Relaxed structures from a DFT study of NiCl2 (R-3m)

They can include metastable forms and reference structures, such as a clean host or a free molecule. Learned potentials proposed many of the starting structures, and made any amorphous part.

A crystal (NiCl2, net moment 4 μB), relaxed in rev-vdW-DF2:
{"group": "R-3m", "cell": {"a": 3.461, "c": 17.172}, "sites": [["Cl", "6c", 0, 0, 0.257], ["Ni", "3a", 0, 0, 0]]}
